Relaxed structures from a DFT study of gaseous GeMe3(OSiMe3); name: trimethyl(trimethylsiloxy)germane

They can include metastable forms and fragments. An ion may have rearranged or come apart. Learned potentials proposed many of the starting structures.

The neutral form of GeMe3(OSiMe3) (6 C, 1 Ge, 18 H, 1 O and 1 Si atoms, singlet), relaxed in ωB97X-D3(BJ):
27
pbc="F F F"
Ge -0.046 -1.545 -0.432
C -1.959 -1.744 -0.725
H -2.221 -1.42 -1.743
H -2.529 -1.135 -0.008
H -2.26 -2.797 -0.605
C 0.992 -2.614 -1.675
H 0.746 -2.333 -2.71
H 2.067 -2.445 -1.515
H 0.78 -3.686 -1.543
C 0.432 -1.926 1.418
H 1.506 -1.752 1.582
H 0.21 -2.977 1.658
H -0.136 -1.288 2.112
C 1.556 1.672 1.356
Si 0.222 1.541 0.049
C -1.455 1.605 0.885
C 0.38 2.958 -1.156
O 0.388 0.146 -0.796
H 1.468 0.868 2.103
H 2.557 1.604 0.901
H 1.491 2.635 1.889
H -1.579 2.552 1.435
H -2.27 1.534 0.147
H -1.58 0.783 1.609
H 1.357 2.93 -1.664
H -0.403 2.905 -1.929
H 0.289 3.929 -0.643

The cation of GeMe3(OSiMe3) (6 C, 1 Ge, 18 H, 1 O and 1 Si atoms, charge +1, doublet), relaxed in ωB97X-D3(BJ):
27
pbc="F F F"
Ge -0.051 -1.689 -0.4
C -1.957 -1.76 -0.717
H -2.198 -1.373 -1.718
H -2.511 -1.183 0.037
H -2.3 -2.804 -0.664
C 1.038 -2.586 -1.709
H 0.778 -2.247 -2.722
H 2.104 -2.386 -1.527
H 0.873 -3.673 -1.652
C 0.451 -2.017 1.442
H 1.523 -1.824 1.598
H 0.261 -3.072 1.692
H -0.139 -1.4 2.136
C 1.583 1.691 1.401
Si -0.007 1.533 -0.111
C -1.498 1.691 0.96
C 0.45 2.955 -1.184
O 0.376 0.105 -0.66
H 1.332 0.844 2.047
H 2.471 1.59 0.769
H 1.33 2.696 1.762
H -1.525 2.664 1.474
H -2.389 1.628 0.311
H -1.563 0.885 1.706
H 1.444 2.822 -1.634
H -0.29 3.003 -2.003
H 0.414 3.907 -0.636

The neutral form of GeMe2(OSiMe3) (5 C, 1 Ge, 15 H, 1 O and 1 Si atoms, doublet), relaxed in ωB97X-D3(BJ):
23
pbc="F F F"
Ge 1.293 -0.504 -1.389
C 2.592 0.685 -2.244
H 3.015 1.35 -1.474
H 3.405 0.106 -2.707
H 2.104 1.299 -3.013
C 2.113 -1.522 0.08
H 2.934 -2.147 -0.302
H 1.378 -2.169 0.578
H 2.519 -0.81 0.818
C -1.934 -1.329 0.031
Si -1.152 0.336 0.379
C -2.403 1.697 0.132
C -0.513 0.367 2.137
O 0.093 0.602 -0.667
H -2.306 -1.382 -1.004
H -2.785 -1.512 0.707
H -1.214 -2.152 0.173
H -1.948 2.684 0.315
H -3.256 1.583 0.822
H -2.793 1.691 -0.898
H -1.337 0.237 2.857
H -0.02 1.328 2.358
H 0.218 -0.437 2.312

The cation of GeMe2(OSiMe3) (5 C, 1 Ge, 15 H, 1 O and 1 Si atoms, charge +1, singlet), relaxed in ωB97X-D3(BJ):
23
pbc="F F F"
Ge -0.37 -1.354 1.233
C 0.526 -2.798 2.092
H -0.103 -3.701 2.061
H 1.493 -2.98 1.604
H 0.691 -2.531 3.149
C -2.195 -0.848 1.476
H -2.252 0.225 1.709
H -2.737 -1.023 0.533
H -2.651 -1.441 2.28
C 0.524 0.134 -2.606
Si 0.55 0.87 -0.908
C 2.086 1.829 -0.535
C -0.996 1.833 -0.532
O 0.596 -0.476 0.168
H -0.376 -0.477 -2.778
H 1.41 -0.495 -2.783
H 0.528 0.937 -3.362
H 2.987 1.215 -0.691
H 2.155 2.702 -1.204
H 2.094 2.2 0.502
H -1.022 2.194 0.509
H -1.025 2.725 -1.179
H -1.915 1.261 -0.738

The anion of GeMe2(OSiMe3) (5 C, 1 Ge, 15 H, 1 O and 1 Si atoms, charge -1, singlet), relaxed in ωB97X-D3(BJ):
23
pbc="F F F"
Ge -0.086 1.684 -1.016
C 0.694 0.782 -2.659
H 0.084 -0.084 -2.969
H 0.723 1.495 -3.504
H 1.723 0.432 -2.455
C 1.485 2.921 -0.708
H 1.395 3.449 0.257
H 2.431 2.35 -0.71
H 1.529 3.682 -1.51
C -1.69 -0.081 2.04
Si -0.399 -0.78 0.856
C 0.656 -1.999 1.839
C -1.328 -1.772 -0.453
O 0.547 0.351 0.219
H -2.33 0.637 1.503
H -1.201 0.458 2.869
H -2.327 -0.874 2.469
H 0.04 -2.79 2.301
H 1.202 -1.474 2.642
H 1.402 -2.479 1.184
H -1.956 -2.561 -0.003
H -1.976 -1.1 -1.039
H -0.619 -2.247 -1.152
